Relaxed point defects in Al5Sb3Te3 (Cm)

Each is one defect in a periodic cell, named by the atoms that it adds and removes. Nearby atoms may have rearranged, and its site needn't be the most stable one. Unless it was free, the lattice is the bulk crystal's, which may come from another functional.

Sb in place of one Te atom (Al50Sb31Te29, charge -1), relaxed in r2SCAN+rVV10:
110
Lattice="-4.9328 -12.8378 -6.9927 -4.9328 12.8378 -6.9927 13.5883 6.4189 -7.0095" pbc="T T T"
Te 3.685 6.42 -18.468
Sb -0.024 4.283 -18.417
Al 6.172 2.133 -17.465
Al 2.471 4.287 -17.462
Al 2.479 8.565 -17.451
Al 6.129 6.438 -17.372
Al 6.179 10.727 -17.348
Te 6.124 -2.019 -14.819
Sb -4.653 -0.002 -14.79
Sb 2.755 0.004 -14.798
Te -1.294 2.035 -14.802
Te 6.121 2.026 -14.82
Te 2.415 4.388 -14.817
Sb -0.95 6.422 -14.788
Sb 6.443 6.44 -14.784
Te 2.422 8.426 -14.815
Sb 6.037 10.969 -14.753
Te 6.123 14.87 -14.823
Al 5.052 8.6 -14.156
Al 4.998 -4.342 -14.107
Al 1.301 -2.066 -14.108
Al -6.112 2.06 -14.078
Al 1.292 2.066 -14.104
Al -2.417 4.362 -14.089
Al 5.005 4.366 -14.115
Al 1.316 10.751 -14.118
Te 1.209 -6.422 -11.476
Te -2.499 0.001 -11.471
Te 4.917 -0.003 -11.471
Te -6.195 6.415 -11.492
Te 1.213 6.415 -11.466
Te 8.615 6.42 -11.482
Te 4.911 12.837 -11.474
Sb -2.498 -4.285 -11.41
Sb 4.917 -4.289 -11.419
Sb -6.208 -2.124 -11.408
Sb 1.208 -2.129 -11.42
Sb 8.645 -2.138 -11.431
Sb 1.203 2.132 -11.414
Sb 8.619 2.129 -11.421
Sb -6.217 2.159 -11.403
Sb -2.511 4.29 -11.403
Sb 4.911 4.286 -11.422
Sb -2.497 8.545 -11.41
Sb 4.913 8.533 -11.443
Sb 1.216 10.703 -11.424
Sb 8.633 10.703 -11.445
Sb 8.613 14.967 -11.427
Al -0.006 -8.555 -10.46
Al -0.004 -4.284 -10.464
Al -3.716 -2.128 -10.456
Al 3.7 -2.137 -10.464
Al 3.698 2.131 -10.465
Al 11.12 2.113 -10.479
Al -0.017 4.288 -10.46
Al 7.405 4.286 -10.47
Al -0.003 8.553 -10.463
Al 7.397 8.567 -10.479
Al 3.713 10.685 -10.473
Al 11.099 10.702 -10.468
Al 3.701 14.963 -10.455
Al -3.766 -6.417 -10.377
Al 3.65 -6.42 -10.387
Al -0.063 -0.001 -10.381
Al 7.368 -0.02 -10.394
Al -3.729 2.129 -10.446
Al -3.784 6.425 -10.36
Al 3.658 6.425 -10.38
Al 11.052 6.421 -10.394
Al -0.052 12.832 -10.387
Al 7.36 12.819 -10.401
Te -3.759 -10.808 -7.815
Te -0.064 -8.45 -7.819
Sb -3.425 -6.415 -7.79
Te -0.056 -4.391 -7.821
Te -3.766 -2.017 -7.811
Te 3.655 -2.021 -7.821
Sb 0.286 0 -7.792
Sb 7.696 0.001 -7.798
Te -3.758 2.046 -7.809
Te 3.635 2.034 -7.82
Te -0.063 4.391 -7.815
Te 7.353 4.389 -7.825
Sb -3.408 6.403 -7.776
Sb 3.985 6.422 -7.788
Sb 11.394 6.433 -7.803
Te -0.052 8.448 -7.817
Te 7.352 8.447 -7.828
Te -3.766 10.813 -7.814
Te 3.653 10.817 -7.825
Al -4.886 -8.483 -7.093
Al -4.885 -4.348 -7.1
Al 2.527 -4.345 -7.106
Al -1.181 -2.064 -7.106
Al -1.192 2.061 -7.113
Al 6.222 2.059 -7.121
Al -4.995 4.371 -7.149
Al 2.517 4.359 -7.109
Al 9.942 4.357 -7.124
Al -4.874 8.467 -7.112
Al 2.528 8.494 -7.108
Al -1.183 10.772 -7.103
Te 2.439 -0.004 -4.479
Te -1.269 6.416 -4.474
Sb -1.272 -2.132 -4.417
Sb -1.265 2.131 -4.419
Sb 6.143 2.13 -4.427
Sb 2.434 4.288 -4.42
Al 1.221 -2.137 -3.464
Al 1.223 2.129 -3.463
